Relaxed structures: I4/m Ti5Te4(100) on Pnma Sr3SiO(100)

2 cells of Ti5Te4(100) on 1 of Sr3SiO(100), with [001] along [001]; the film is strained by −0.9% and −4.8% in the plane and +2.5% along its normal. The learned potential PET-MAD placed the film on the substrate, for up to three pairs of terminations. DFT then relaxed up to 6 Å on each side of the interface, with the rest of the substrate held and the rest of the film rigid, and the same atoms of each slab alone.

The interface (14 O, 14 Si, 42 Sr, 24 Te and 30 Ti atoms), relaxed in r2SCAN+rVV10:
124
Lattice="7.1204 0 0 0 10.0566 0 0 0 56" pbc="T T F"
Sr 1.285 0.062 7.136
Sr 1.285 4.967 7.135
Sr 3.932 2.515 8.206
O 3.379 0.053 8.427
O 3.379 4.97 8.425
Sr 3.501 7.544 8.452
Si 0.223 7.542 8.568
Si 0.118 2.514 8.682
Sr 5.576 5.193 9.873
Sr 5.574 9.891 9.874
Sr 2.043 0.248 10.488
Sr 2.043 4.779 10.487
Si 3.635 7.543 11.84
O 7.112 0.012 11.984
Sr 6.735 2.515 11.97
O 7.113 5.014 11.983
Sr 0.329 7.543 11.955
Si 3.574 2.515 12.144
Sr 5.162 5.318 13.56
Sr 5.162 9.767 13.56
Sr 1.602 0.29 13.913
Sr 1.602 4.738 13.913
Si 7.096 7.543 15.396
O 3.56 0 15.513
Sr 3.958 2.514 15.469
O 3.56 5.028 15.513
Si 0.025 2.514 15.63
Sr 3.163 7.543 15.558
Sr 5.519 5.318 17.113
Sr 5.519 9.767 17.113
Sr 1.958 0.29 17.467
Sr 1.958 4.738 17.467
Sr 6.723 2.514 19.023
Si 3.585 7.543 18.95
O 0 0 19.067
O 0 5.028 19.067
Sr 0.398 7.543 19.111
Si 3.535 2.514 19.184
Sr 5.162 5.318 20.667
Sr 5.162 9.767 20.667
Sr 1.602 0.29 21.021
Sr 1.602 4.738 21.021
Si 7.096 7.543 22.504
O 3.56 0 22.621
Sr 3.958 2.514 22.576
O 3.56 5.028 22.621
Si 0.025 2.514 22.738
Sr 3.163 7.543 22.665
Sr 5.519 5.318 24.221
Sr 5.519 9.767 24.221
Sr 1.958 0.29 24.574
Sr 1.958 4.738 24.574
Si 3.518 7.535 25.968
O 0.016 5.039 26.146
Sr 0.353 7.541 26.096
Sr 6.81 2.515 26.175
O 0.01 10.045 26.151
Si 3.55 2.512 26.312
Sr 5.078 5.348 27.711
Sr 5.055 9.73 27.684
Sr 1.564 0.063 28.211
Sr 1.582 4.966 28.198
Si 6.973 7.528 29.401
Si 6.838 2.534 29.451
Sr 3.518 2.52 29.688
O 3.672 5.131 29.698
O 3.65 9.942 29.674
Sr 3.01 7.536 30.144
Sr 5.725 9.881 31.022
Sr 5.754 5.16 31.087
Te 0.879 2.566 32.072
Te 4.546 2.502 32.778
Ti 2.475 0.86 33.704
Ti 6.622 0.953 33.927
Ti 2.509 3.535 34.347
Ti 6.564 3.512 34.412
Te 4.554 9.192 34.679
Te 1.018 8.97 34.94
Ti 4.495 1.872 35.596
Ti 1.049 1.831 35.724
Te 4.547 4.713 36.01
Te 1.004 4.779 36.189
Ti 2.83 9.919 36.816
Ti 6.303 9.924 36.796
Ti 2.806 3.17 37.532
Ti 6.307 3.182 37.531
Te 2.79 7.422 37.88
Te 6.333 7.424 37.876
Te 4.566 1.238 38.421
Te 0.999 1.215 38.452
Ti 1.001 5.552 38.788
Ti 4.561 5.552 38.788
Ti 1.002 8.739 39.495
Ti 4.562 8.739 39.495
Te 2.783 3.979 40.17
Te 6.343 3.979 40.17
Ti 2.781 6.839 40.762
Ti 6.341 6.839 40.762
Te 2.782 9.701 41.357
Te 6.343 9.701 41.357
Ti 1.006 4.935 42.031
Ti 4.566 4.935 42.031
Ti 1.003 8.127 42.736
Ti 4.563 8.127 42.736
Te 1 2.397 43.096
Te 4.56 2.397 43.096
Te 2.783 6.258 43.623
Te 6.343 6.258 43.623
Ti 2.781 0.481 44.005
Ti 6.342 0.481 44.005
Ti 2.781 3.759 44.701
Ti 6.341 3.759 44.701
Te 1 8.929 45.395
Te 4.561 8.929 45.395
Ti 1.003 1.82 45.941
Ti 4.563 1.82 45.941
Te 1.001 4.721 46.618
Te 4.561 4.721 46.618
Ti 2.781 0.097 47.09
Ti 6.341 0.097 47.09
Ti 2.78 2.91 47.709
Ti 6.34 2.91 47.709
Te 1.001 1.174 48.913
Te 4.561 1.174 48.913

The strained slab of I4/m Ti5Te4(100) alone (24 Te and 30 Ti atoms), relaxed in r2SCAN+rVV10:
54
Lattice="7.1204 0 0 0 10.0566 0 0 0 30.24" pbc="T T F"
Te 1.002 2.632 6.737
Te 4.562 2.51 7.297
Ti 2.525 0.921 8.325
Ti 6.599 0.921 8.325
Ti 2.53 3.5 8.914
Ti 6.594 3.498 8.914
Te 4.561 9.197 9.375
Te 1.001 9.036 9.543
Ti 4.56 1.868 10.182
Ti 1.003 1.824 10.336
Te 4.562 4.688 10.602
Te 1.001 4.736 10.771
Ti 2.814 9.918 11.441
Ti 6.309 9.918 11.441
Ti 2.817 3.184 12.143
Ti 6.306 3.184 12.143
Te 2.787 7.415 12.483
Te 6.335 7.416 12.483
Te 4.562 1.237 13.033
Te 1.002 1.223 13.073
Ti 1 5.544 13.391
Ti 4.56 5.544 13.391
Ti 1.001 8.731 14.097
Ti 4.561 8.731 14.097
Te 2.783 3.971 14.772
Te 6.343 3.971 14.772
Ti 2.78 6.831 15.364
Ti 6.341 6.831 15.364
Te 2.782 9.694 15.959
Te 6.342 9.694 15.959
Ti 1.005 4.928 16.633
Ti 4.565 4.928 16.633
Ti 1.002 8.12 17.339
Ti 4.562 8.12 17.339
Te 1 2.39 17.698
Te 4.56 2.39 17.698
Te 2.782 6.251 18.225
Te 6.343 6.251 18.225
Ti 2.781 0.474 18.608
Ti 6.341 0.474 18.608
Ti 2.78 3.751 19.304
Ti 6.341 3.751 19.304
Te 1 8.921 19.997
Te 4.56 8.921 19.997
Ti 1.002 1.812 20.544
Ti 4.562 1.812 20.544
Te 1 4.714 21.22
Te 4.56 4.714 21.22
Ti 2.78 0.089 21.692
Ti 6.34 0.089 21.692
Ti 2.779 2.902 22.312
Ti 6.339 2.902 22.312
Te 1.001 1.166 23.515
Te 4.561 1.166 23.515
